Relaxed structures from a DFT study of (CH3)3CNH adsorbed on Mo/N-terminated β-Mo2N(001)

They can include metastable forms and reference structures, such as a clean host or a free molecule. Learned potentials proposed many of the starting structures, and made any amorphous part.

A slab (C4H10Mo72N37), relaxed in rev-vdW-DF2 with the first 72 atoms held:
123
Lattice="12.0037 0 0 -3.0009 9.0027 0 0 0 27.5" pbc="T T F"
Mo 1.511 1.5 6
Mo 7.512 1.5 6
Mo -1.49 4.501 6
Mo 4.511 4.501 6
Mo 1.51 7.502 6
Mo 7.512 7.502 6
N 0.01 0 6.094
N 6.012 0 6.094
N 3.011 3.001 6.094
N 9.013 3.001 6.094
N 0.01 6.002 6.094
N 6.012 6.002 6.094
Mo 4.511 1.5 6.189
Mo 10.513 1.5 6.189
Mo 1.511 4.501 6.189
Mo 7.512 4.501 6.189
Mo -1.49 7.502 6.189
Mo 4.511 7.502 6.189
Mo 3.011 0 7.997
Mo 9.013 0 7.997
Mo 0.01 3.001 7.997
Mo 6.012 3.001 7.997
Mo 3.011 6.002 7.997
Mo 9.013 6.002 7.997
N 1.511 1.5 8.091
N 7.512 1.5 8.091
N -1.49 4.501 8.091
N 4.511 4.501 8.091
N 1.51 7.502 8.091
N 7.512 7.502 8.091
Mo 0.01 0 8.185
Mo 6.012 0 8.185
Mo 3.011 3.001 8.185
Mo 9.013 3.001 8.185
Mo 0.01 6.002 8.185
Mo 6.012 6.002 8.185
Mo 4.511 1.5 9.993
Mo 10.513 1.5 9.993
Mo 1.511 4.501 9.993
Mo 7.512 4.501 9.993
Mo -1.49 7.502 9.993
Mo 4.511 7.502 9.993
N 3.011 0 10.088
N 9.013 0 10.088
N 0.01 3.001 10.088
N 6.012 3.001 10.088
N 3.011 6.002 10.088
N 9.013 6.002 10.088
Mo 1.511 1.5 10.182
Mo 7.512 1.5 10.182
Mo -1.49 4.501 10.182
Mo 4.511 4.501 10.182
Mo 1.51 7.502 10.182
Mo 7.512 7.502 10.182
Mo 0.01 0 11.99
Mo 6.012 0 11.99
Mo 3.011 3.001 11.99
Mo 9.013 3.001 11.99
Mo 0.01 6.002 11.99
Mo 6.012 6.002 11.99
N 4.511 1.5 12.084
N 10.513 1.5 12.084
N 1.511 4.501 12.084
N 7.512 4.501 12.084
N -1.49 7.502 12.084
N 4.511 7.502 12.084
Mo 3.011 0 12.178
Mo 9.013 0 12.178
Mo 0.01 3.001 12.178
Mo 6.012 3.001 12.178
Mo 3.011 6.002 12.178
Mo 9.013 6.002 12.178
N 9.013 2.995 14.049
N 6.01 6.008 14.042
N 6.007 0.006 14.067
N 3.013 3.004 14.061
Mo -1.497 4.498 14.11
N 0.01 6.005 14.051
N -2.985 8.999 14.063
Mo 1.528 1.48 14.16
Mo 7.536 1.513 14.18
Mo 4.517 4.501 14.159
Mo 1.512 7.5 14.164
Mo 7.525 7.494 14.155
Mo 4.502 1.5 14.264
Mo 10.497 1.506 14.268
Mo 1.501 4.499 14.257
Mo 7.508 4.518 14.255
Mo -1.468 7.521 14.254
Mo 4.52 7.522 14.266
Mo 9.011 0.012 15.997
Mo 0.031 2.976 15.971
Mo 5.993 2.993 15.976
Mo 8.944 5.888 16.048
Mo 3 5.994 15.978
Mo 0.011 8.992 15.981
Mo 0.005 0.022 16.057
Mo 2.966 3.008 16.056
Mo 8.932 3.105 16.121
Mo 0.054 6.038 16.05
Mo 5.992 6.047 16.059
Mo 3.013 8.992 16.06
N -1.389 4.485 16.195
N 1.529 1.475 16.345
N 7.508 1.493 16.32
N 4.494 4.505 16.294
N 7.517 7.524 16.299
N 1.533 7.52 16.351
N 8.607 4.516 17.799
H 6.011 3.27 18.161
H 9.548 4.541 18.209
H 5.9 5.656 18.183
H 7.299 6.689 18.73
H 7.384 2.356 18.888
C 7.648 4.532 18.948
C 6.737 5.766 18.92
C 6.781 3.269 18.973
H 6.18 3.223 19.896
H 6.193 5.872 19.872
C 8.485 4.577 20.237
H 9.145 3.696 20.293
H 9.11 5.484 20.254
H 7.846 4.583 21.132

A slab (C4H10Mo72N37), relaxed in rev-vdW-DF2 with the first 72 atoms held:
123
Lattice="12.0037 0 0 -3.0009 9.0027 0 0 0 27.5" pbc="T T F"
Mo 1.511 1.5 6
Mo 7.512 1.5 6
Mo -1.49 4.501 6
Mo 4.511 4.501 6
Mo 1.51 7.502 6
Mo 7.512 7.502 6
N 0.01 0 6.094
N 6.012 0 6.094
N 3.011 3.001 6.094
N 9.013 3.001 6.094
N 0.01 6.002 6.094
N 6.012 6.002 6.094
Mo 4.511 1.5 6.189
Mo 10.513 1.5 6.189
Mo 1.511 4.501 6.189
Mo 7.512 4.501 6.189
Mo -1.49 7.502 6.189
Mo 4.511 7.502 6.189
Mo 3.011 0 7.997
Mo 9.013 0 7.997
Mo 0.01 3.001 7.997
Mo 6.012 3.001 7.997
Mo 3.011 6.002 7.997
Mo 9.013 6.002 7.997
N 1.511 1.5 8.091
N 7.512 1.5 8.091
N -1.49 4.501 8.091
N 4.511 4.501 8.091
N 1.51 7.502 8.091
N 7.512 7.502 8.091
Mo 0.01 0 8.185
Mo 6.012 0 8.185
Mo 3.011 3.001 8.185
Mo 9.013 3.001 8.185
Mo 0.01 6.002 8.185
Mo 6.012 6.002 8.185
Mo 4.511 1.5 9.993
Mo 10.513 1.5 9.993
Mo 1.511 4.501 9.993
Mo 7.512 4.501 9.993
Mo -1.49 7.502 9.993
Mo 4.511 7.502 9.993
N 3.011 0 10.088
N 9.013 0 10.088
N 0.01 3.001 10.088
N 6.012 3.001 10.088
N 3.011 6.002 10.088
N 9.013 6.002 10.088
Mo 1.511 1.5 10.182
Mo 7.512 1.5 10.182
Mo -1.49 4.501 10.182
Mo 4.511 4.501 10.182
Mo 1.51 7.502 10.182
Mo 7.512 7.502 10.182
Mo 0.01 0 11.99
Mo 6.012 0 11.99
Mo 3.011 3.001 11.99
Mo 9.013 3.001 11.99
Mo 0.01 6.002 11.99
Mo 6.012 6.002 11.99
N 4.511 1.5 12.084
N 10.513 1.5 12.084
N 1.511 4.501 12.084
N 7.512 4.501 12.084
N -1.49 7.502 12.084
N 4.511 7.502 12.084
Mo 3.011 0 12.178
Mo 9.013 0 12.178
Mo 0.01 3.001 12.178
Mo 6.012 3.001 12.178
Mo 3.011 6.002 12.178
Mo 9.013 6.002 12.178
N 9.004 2.999 14.046
N 0.02 5.997 14.046
N 0.015 0.003 14.056
N 6.009 0.001 14.072
N 3.014 2.997 14.067
Mo -1.49 4.504 14.068
N 6.007 6.007 14.061
Mo 1.506 1.513 14.173
Mo 7.512 1.539 14.187
Mo 4.503 4.509 14.164
Mo 1.505 7.5 14.169
Mo 7.502 7.509 14.157
Mo 4.525 1.501 14.273
Mo 10.531 1.502 14.261
Mo 1.542 4.523 14.256
Mo 7.52 4.482 14.259
Mo -1.485 7.5 14.257
Mo 4.512 7.498 14.267
Mo 3.004 0.001 15.992
Mo -0.11 2.952 16.041
Mo 6.01 2.996 15.999
Mo 0.058 6.047 16.047
Mo 3.008 5.992 15.989
Mo 8.995 6.008 15.958
Mo -2.941 8.943 16.048
Mo 5.993 8.971 15.961
Mo 6.031 0 16.069
Mo 9.104 2.92 16.12
Mo 3.011 2.993 16.063
N -1.5 4.593 16.14
Mo 6.043 5.968 16.055
N 1.511 1.495 16.336
N 4.511 4.501 16.332
N 1.54 7.526 16.347
N 7.494 7.514 16.332
N 7.513 1.506 16.353
N 10.538 2.519 17.764
H 10.56 1.495 17.881
H -0.556 4.998 18.683
H 9.658 4.983 18.704
C 10.576 3.055 19.161
C -1.443 4.582 19.193
H 0.742 2.909 19.278
H 8.421 2.869 19.413
H -0.112 1.44 19.822
C -0.141 2.543 19.825
H 9.335 1.415 19.895
C 9.343 2.517 19.902
H -1.432 4.932 20.236
H -0.074 2.883 20.869
H 9.334 2.852 20.95

A slab (C4H10Mo72N37), relaxed in rev-vdW-DF2 with the first 72 atoms held:
123
Lattice="12.0037 0 0 -3.0009 9.0027 0 0 0 27.5" pbc="T T F"
Mo 1.511 1.5 6
Mo 7.512 1.5 6
Mo -1.49 4.501 6
Mo 4.511 4.501 6
Mo 1.51 7.502 6
Mo 7.512 7.502 6
N 0.01 0 6.094
N 6.012 0 6.094
N 3.011 3.001 6.094
N 9.013 3.001 6.094
N 0.01 6.002 6.094
N 6.012 6.002 6.094
Mo 4.511 1.5 6.189
Mo 10.513 1.5 6.189
Mo 1.511 4.501 6.189
Mo 7.512 4.501 6.189
Mo -1.49 7.502 6.189
Mo 4.511 7.502 6.189
Mo 3.011 0 7.997
Mo 9.013 0 7.997
Mo 0.01 3.001 7.997
Mo 6.012 3.001 7.997
Mo 3.011 6.002 7.997
Mo 9.013 6.002 7.997
N 1.511 1.5 8.091
N 7.512 1.5 8.091
N -1.49 4.501 8.091
N 4.511 4.501 8.091
N 1.51 7.502 8.091
N 7.512 7.502 8.091
Mo 0.01 0 8.185
Mo 6.012 0 8.185
Mo 3.011 3.001 8.185
Mo 9.013 3.001 8.185
Mo 0.01 6.002 8.185
Mo 6.012 6.002 8.185
Mo 4.511 1.5 9.993
Mo 10.513 1.5 9.993
Mo 1.511 4.501 9.993
Mo 7.512 4.501 9.993
Mo -1.49 7.502 9.993
Mo 4.511 7.502 9.993
N 3.011 0 10.088
N 9.013 0 10.088
N 0.01 3.001 10.088
N 6.012 3.001 10.088
N 3.011 6.002 10.088
N 9.013 6.002 10.088
Mo 1.511 1.5 10.182
Mo 7.512 1.5 10.182
Mo -1.49 4.501 10.182
Mo 4.511 4.501 10.182
Mo 1.51 7.502 10.182
Mo 7.512 7.502 10.182
Mo 0.01 0 11.99
Mo 6.012 0 11.99
Mo 3.011 3.001 11.99
Mo 9.013 3.001 11.99
Mo 0.01 6.002 11.99
Mo 6.012 6.002 11.99
N 4.511 1.5 12.084
N 10.513 1.5 12.084
N 1.511 4.501 12.084
N 7.512 4.501 12.084
N -1.49 7.502 12.084
N 4.511 7.502 12.084
Mo 3.011 0 12.178
Mo 9.013 0 12.178
Mo 0.01 3.001 12.178
Mo 6.012 3.001 12.178
Mo 3.011 6.002 12.178
Mo 9.013 6.002 12.178
N 9.015 2.995 14.042
N 6.012 6.007 14.049
N 6.006 0.003 14.063
N 3.011 2.998 14.051
Mo 4.518 4.504 14.11
N 0.008 5.999 14.061
N -2.987 8.997 14.067
Mo 1.509 1.503 14.164
Mo 7.499 1.509 14.155
Mo -1.496 4.502 14.159
Mo 1.492 7.523 14.16
Mo 7.488 7.489 14.181
Mo 4.488 1.482 14.254
Mo 10.504 1.481 14.266
Mo 1.52 4.504 14.257
Mo 7.516 4.484 14.255
Mo -1.48 7.503 14.264
Mo 4.528 7.497 14.268
Mo 3.009 0.011 15.981
Mo 0.02 3.008 15.978
Mo 6.08 3.114 16.048
Mo 2.99 6.026 15.971
Mo 9.031 6.009 15.976
Mo 6.014 8.99 15.997
Mo 0.008 0.011 16.06
Mo 2.967 2.964 16.05
Mo 9.033 2.955 16.059
Mo 6.092 5.897 16.121
Mo 0.056 5.994 16.056
Mo 3.016 8.981 16.057
N 4.409 4.517 16.195
N 7.508 1.479 16.299
N -1.473 4.497 16.294
N 1.492 7.528 16.346
N 7.517 7.509 16.32
N 1.488 1.482 16.35
N 6.418 4.484 17.798
H 9.123 3.336 18.187
H 5.477 4.456 18.209
H 9.017 5.72 18.154
H 7.721 2.31 18.735
C 8.285 3.232 18.924
C 7.378 4.469 18.947
H 7.648 6.644 18.879
C 8.248 5.73 18.968
H 8.827 3.128 19.878
H 8.851 5.777 19.889
C 6.539 4.431 20.237
H 5.914 3.524 20.257
H 5.88 5.312 20.288
H 7.178 4.428 21.131

A slab (C4H10Mo72N37), relaxed in rev-vdW-DF2 with the first 72 atoms held:
123
Lattice="12.0037 0 0 -3.0009 9.0027 0 0 0 27.5" pbc="T T F"
Mo 1.511 1.5 6
Mo 7.512 1.5 6
Mo -1.49 4.501 6
Mo 4.511 4.501 6
Mo 1.51 7.502 6
Mo 7.512 7.502 6
N 0.01 0 6.094
N 6.012 0 6.094
N 3.011 3.001 6.094
N 9.013 3.001 6.094
N 0.01 6.002 6.094
N 6.012 6.002 6.094
Mo 4.511 1.5 6.189
Mo 10.513 1.5 6.189
Mo 1.511 4.501 6.189
Mo 7.512 4.501 6.189
Mo -1.49 7.502 6.189
Mo 4.511 7.502 6.189
Mo 3.011 0 7.997
Mo 9.013 0 7.997
Mo 0.01 3.001 7.997
Mo 6.012 3.001 7.997
Mo 3.011 6.002 7.997
Mo 9.013 6.002 7.997
N 1.511 1.5 8.091
N 7.512 1.5 8.091
N -1.49 4.501 8.091
N 4.511 4.501 8.091
N 1.51 7.502 8.091
N 7.512 7.502 8.091
Mo 0.01 0 8.185
Mo 6.012 0 8.185
Mo 3.011 3.001 8.185
Mo 9.013 3.001 8.185
Mo 0.01 6.002 8.185
Mo 6.012 6.002 8.185
Mo 4.511 1.5 9.993
Mo 10.513 1.5 9.993
Mo 1.511 4.501 9.993
Mo 7.512 4.501 9.993
Mo -1.49 7.502 9.993
Mo 4.511 7.502 9.993
N 3.011 0 10.088
N 9.013 0 10.088
N 0.01 3.001 10.088
N 6.012 3.001 10.088
N 3.011 6.002 10.088
N 9.013 6.002 10.088
Mo 1.511 1.5 10.182
Mo 7.512 1.5 10.182
Mo -1.49 4.501 10.182
Mo 4.511 4.501 10.182
Mo 1.51 7.502 10.182
Mo 7.512 7.502 10.182
Mo 0.01 0 11.99
Mo 6.012 0 11.99
Mo 3.011 3.001 11.99
Mo 9.013 3.001 11.99
Mo 0.01 6.002 11.99
Mo 6.012 6.002 11.99
N 4.511 1.5 12.084
N 10.513 1.5 12.084
N 1.511 4.501 12.084
N 7.512 4.501 12.084
N -1.49 7.502 12.084
N 4.511 7.502 12.084
Mo 3.011 0 12.178
Mo 9.013 0 12.178
Mo 0.01 3.001 12.178
Mo 6.012 3.001 12.178
Mo 3.011 6.002 12.178
Mo 9.013 6.002 12.178
N 0.002 6 14.047
N 3.021 8.998 14.046
N 0.006 0.005 14.061
N 3.016 3.004 14.056
N 9.01 3.002 14.072
N 6.016 5.998 14.067
Mo 1.511 7.505 14.069
Mo 1.5 1.507 14.156
Mo 7.507 1.498 14.169
Mo -1.491 4.54 14.187
Mo 4.507 4.514 14.173
Mo 7.503 7.51 14.164
Mo 4.517 1.498 14.257
Mo 10.514 1.496 14.267
Mo 1.529 4.503 14.261
Mo 7.526 4.502 14.272
Mo -1.483 7.483 14.259
Mo 4.543 7.524 14.256
Mo 2.993 0.006 15.958
Mo 6.06 0.044 16.047
Mo 3.062 2.941 16.048
Mo -0.009 2.968 15.96
Mo 6.005 3.002 15.992
Mo 2.891 5.952 16.04
Mo 9.012 5.997 15.998
Mo 6.009 8.993 15.989
Mo 9.032 3.001 16.069
Mo 0.101 5.92 16.119
Mo 6.012 5.994 16.063
N 1.501 7.594 16.142
Mo -2.96 8.968 16.055
N 1.492 1.512 16.332
N 7.541 1.524 16.347
N 4.512 4.496 16.336
N 7.512 7.501 16.332
N -1.49 4.506 16.353
N 1.535 5.512 17.761
H 1.557 4.487 17.871
H 0.673 7.977 18.714
H 2.463 7.974 18.697
C 1.572 6.038 19.162
C 1.571 7.564 19.203
H 3.739 5.869 19.287
H -0.587 5.872 19.405
H 2.867 4.405 19.817
C 2.85 5.508 19.828
H 0.311 4.404 19.878
C 0.33 5.506 19.893
H 1.584 7.908 20.247
H 0.321 5.832 20.944
H 2.916 5.84 20.875

A slab (C4H10Mo72N37), relaxed in rev-vdW-DF2 with the first 72 atoms held:
123
Lattice="12.0037 0 0 -3.0009 9.0027 0 0 0 27.5" pbc="T T F"
Mo 1.511 1.5 6
Mo 7.512 1.5 6
Mo -1.49 4.501 6
Mo 4.511 4.501 6
Mo 1.51 7.502 6
Mo 7.512 7.502 6
N 0.01 0 6.094
N 6.012 0 6.094
N 3.011 3.001 6.094
N 9.013 3.001 6.094
N 0.01 6.002 6.094
N 6.012 6.002 6.094
Mo 4.511 1.5 6.189
Mo 10.513 1.5 6.189
Mo 1.511 4.501 6.189
Mo 7.512 4.501 6.189
Mo -1.49 7.502 6.189
Mo 4.511 7.502 6.189
Mo 3.011 0 7.997
Mo 9.013 0 7.997
Mo 0.01 3.001 7.997
Mo 6.012 3.001 7.997
Mo 3.011 6.002 7.997
Mo 9.013 6.002 7.997
N 1.511 1.5 8.091
N 7.512 1.5 8.091
N -1.49 4.501 8.091
N 4.511 4.501 8.091
N 1.51 7.502 8.091
N 7.512 7.502 8.091
Mo 0.01 0 8.185
Mo 6.012 0 8.185
Mo 3.011 3.001 8.185
Mo 9.013 3.001 8.185
Mo 0.01 6.002 8.185
Mo 6.012 6.002 8.185
Mo 4.511 1.5 9.993
Mo 10.513 1.5 9.993
Mo 1.511 4.501 9.993
Mo 7.512 4.501 9.993
Mo -1.49 7.502 9.993
Mo 4.511 7.502 9.993
N 3.011 0 10.088
N 9.013 0 10.088
N 0.01 3.001 10.088
N 6.012 3.001 10.088
N 3.011 6.002 10.088
N 9.013 6.002 10.088
Mo 1.511 1.5 10.182
Mo 7.512 1.5 10.182
Mo -1.49 4.501 10.182
Mo 4.511 4.501 10.182
Mo 1.51 7.502 10.182
Mo 7.512 7.502 10.182
Mo 0.01 0 11.99
Mo 6.012 0 11.99
Mo 3.011 3.001 11.99
Mo 9.013 3.001 11.99
Mo 0.01 6.002 11.99
Mo 6.012 6.002 11.99
N 4.511 1.5 12.084
N 10.513 1.5 12.084
N 1.511 4.501 12.084
N 7.512 4.501 12.084
N -1.49 7.502 12.084
N 4.511 7.502 12.084
Mo 3.011 0 12.178
Mo 9.013 0 12.178
Mo 0.01 3.001 12.178
Mo 6.012 3.001 12.178
Mo 3.011 6.002 12.178
Mo 9.013 6.002 12.178
N 0.013 0.002 14.028
N 6.016 -0.001 14.063
Mo 1.499 1.485 14.123
N 3.018 3.002 14.056
N 9.014 3.002 14.06
N 0.015 5.998 14.064
N 6.014 6.011 14.063
Mo 7.525 1.489 14.17
Mo -1.483 4.496 14.167
Mo 4.512 4.498 14.161
Mo 1.516 7.494 14.163
Mo 7.533 7.529 14.175
Mo 4.494 1.487 14.259
Mo 10.513 1.494 14.269
Mo 1.5 4.489 14.268
Mo 7.519 4.514 14.259
Mo -1.498 7.508 14.258
Mo 4.515 7.507 14.265
Mo 3.029 0.016 15.967
Mo 0.023 3.018 15.975
Mo 6.014 2.996 15.98
Mo 3.013 6.008 15.977
Mo 9.015 5.991 15.975
Mo 5.993 8.992 16.002
Mo 5.978 0 16.058
Mo 3.031 3.025 16.056
Mo 8.988 3.035 16.051
Mo 0.005 6.007 16.058
Mo 5.99 5.958 16.056
Mo 11.955 0.021 16.173
N 1.53 1.501 16.232
N 7.497 1.504 16.318
N -1.488 4.5 16.343
N 4.506 4.497 16.34
N 1.507 7.492 16.338
N 7.494 7.454 16.289
N 11.831 0.412 18.13
H 6.197 8.354 18.118
H 9.259 1.163 18.446
H 0.607 0.986 18.47
C 9.475 0.157 18.843
H 8.087 6.903 18.873
C 10.952 0.044 19.251
C 8.26 7.607 19.702
H 5.803 8.984 19.699
H 9.312 7.522 20.012
H 10.986 2.053 20.099
C 11.206 1.02 20.41
H 7.618 7.312 20.547
H 0.255 0.97 20.731
H 10.576 0.776 21.278
